Relaxed structures: Im-3m W(110) on Pm-3m TmAu(110)

8 cells of W(110) on 3 of TmAu(110), with [001] along [1-11]; the film is strained by −3.8% and −3.8% in the plane and +3.0% along its normal. The learned potential PET-MAD placed the film on the substrate, for up to three pairs of terminations. DFT then relaxed up to 6 Å on each side of the interface, with the rest of the substrate held and the rest of the film rigid, and the same atoms of each slab alone.

The interface (Au15Tm15W48), relaxed in r2SCAN+rVV10:
78
Lattice="3.5095 4.9633 0 -7.0191 4.9633 0 0 0 38.4" pbc="T T F"
Tm -3.511 4.962 7.014
Tm -0.001 4.962 7.014
Tm 3.509 4.962 7.014
Au -1.76 2.479 7.323
Au 1.749 2.479 7.323
Au -1.76 7.443 7.323
Au -5.265 4.957 9.508
Au -1.755 4.957 9.508
Au 1.754 4.957 9.508
Tm -0.003 2.475 9.706
Tm -3.512 7.438 9.706
Tm -0.003 7.438 9.706
Tm 0 0 12.254
Au -1.755 2.482 12.254
Au 1.755 2.482 12.254
Tm -3.51 4.963 12.254
Tm 0 4.963 12.254
Au -1.755 7.445 12.254
Au -1.733 4.932 14.603
Au 1.73 4.984 14.604
Au -5.264 4.962 14.716
Tm -3.51 7.445 14.73
Tm -0.015 2.447 14.792
Tm -3.499 2.513 14.793
Tm 3.373 4.769 17.172
Tm -0.004 4.967 17.181
Tm -3.377 5.166 17.173
Au 1.574 2.295 17.289
Au -1.757 2.485 17.307
Au -1.579 7.644 17.291
W 0.025 1.289 19.774
W -3.556 3.692 19.775
W -0.935 3.745 19.777
W 1.73 3.744 19.759
W -4.386 6.204 19.821
W -1.752 6.199 19.758
W 0.913 6.2 19.777
W -2.655 8.703 19.824
W -1.766 2.49 22.059
W 0.86 2.49 22.067
W -5.275 4.972 22.091
W -2.64 4.972 22.082
W -0.011 4.972 22.079
W 2.618 4.972 22.082
W -3.521 7.453 22.089
W -0.882 7.454 22.067
W -0.013 1.252 24.378
W -3.52 3.728 24.379
W -0.886 3.73 24.38
W 1.748 3.733 24.388
W -4.401 6.214 24.384
W -1.77 6.211 24.388
W 0.863 6.214 24.38
W -2.64 8.693 24.384
W -1.766 2.49 26.673
W 0.866 2.49 26.673
W -5.276 4.972 26.673
W -2.643 4.972 26.673
W -0.011 4.972 26.673
W 2.621 4.972 26.673
W -3.521 7.454 26.673
W -0.889 7.454 26.673
W -0.01 1.252 28.963
W -3.52 3.734 28.963
W -0.888 3.733 28.963
W 1.745 3.733 28.963
W -4.397 6.215 28.963
W -1.765 6.215 28.963
W 0.867 6.215 28.963
W -2.642 8.697 28.963
W -1.766 2.492 31.192
W 0.866 2.492 31.192
W -5.276 4.973 31.192
W -2.644 4.973 31.192
W -0.012 4.973 31.192
W 2.621 4.973 31.192
W -3.521 7.455 31.192
W -0.889 7.455 31.192

The strained slab of Im-3m W(110) alone (W48), relaxed in r2SCAN+rVV10:
48
Lattice="3.5095 4.9633 0 -7.0191 4.9633 0 0 0 25.6" pbc="T T F"
W -0.017 1.25 7.101
W -3.526 3.732 7.101
W -0.894 3.732 7.101
W 1.738 3.732 7.101
W -4.403 6.213 7.101
W -1.771 6.213 7.101
W 0.861 6.213 7.101
W -2.649 8.695 7.101
W -1.771 2.491 9.36
W 0.861 2.491 9.36
W -5.281 4.973 9.36
W -2.649 4.973 9.36
W -0.017 4.973 9.36
W 2.616 4.973 9.36
W -3.526 7.454 9.36
W -0.894 7.454 9.36
W -0.017 1.25 11.663
W -3.526 3.732 11.663
W -0.894 3.732 11.663
W 1.738 3.732 11.663
W -4.403 6.213 11.663
W -1.771 6.213 11.663
W 0.861 6.213 11.663
W -2.649 8.695 11.663
W -1.771 2.491 13.949
W 0.861 2.491 13.949
W -5.281 4.973 13.949
W -2.648 4.973 13.949
W -0.016 4.973 13.949
W 2.616 4.973 13.949
W -3.526 7.454 13.949
W -0.894 7.454 13.949
W -0.015 1.252 16.24
W -3.525 3.734 16.24
W -0.893 3.734 16.24
W 1.739 3.734 16.24
W -4.402 6.216 16.24
W -1.77 6.216 16.24
W 0.862 6.216 16.24
W -2.647 8.697 16.24
W -1.771 2.492 18.469
W 0.861 2.492 18.469
W -5.281 4.974 18.469
W -2.649 4.974 18.469
W -0.017 4.974 18.469
W 2.615 4.974 18.469
W -3.526 7.455 18.469
W -0.894 7.455 18.469
